Relaxed surfaces of WTi3Ge4Sb4 (P4/nmm)

Miller indices refer to the conventional cell with roughly a = 3.7 Å, c = 32.5 Å. A slab's termination, or an adsorbate's site, needn't be the most stable one. Unless it was free, the lattice is the bulk crystal's, which may come from another functional.

A (001) slab (8 Ge, 8 Sb, 6 Ti and 2 W atoms), relaxed in r2SCAN:
24
Lattice="3.6998 0 0 0 3.6998 0 0 0 45.5182" pbc="T T F"
Sb 2.775 2.775 7.223
W 0.925 0.925 8.518
Ge 2.775 0.925 10.432
Ge 0.925 2.775 10.432
Ti 2.775 2.775 12.421
Sb 0.925 0.925 13.58
Sb 2.775 2.775 15.485
Ti 0.925 0.925 16.603
Ge 2.775 0.925 18.639
Ge 0.925 2.775 18.639
Ti 2.775 2.775 20.676
Sb 0.925 0.925 21.804
Sb 2.775 2.775 23.714
Ti 0.925 0.925 24.842
Ge 2.775 0.925 26.879
Ge 0.925 2.775 26.879
Ti 2.775 2.775 28.915
Sb 0.925 0.925 30.033
Sb 2.775 2.775 31.938
Ti 0.925 0.925 33.097
Ge 2.775 0.925 35.086
Ge 0.925 2.775 35.086
W 2.775 2.775 37
Sb 0.925 0.925 38.295
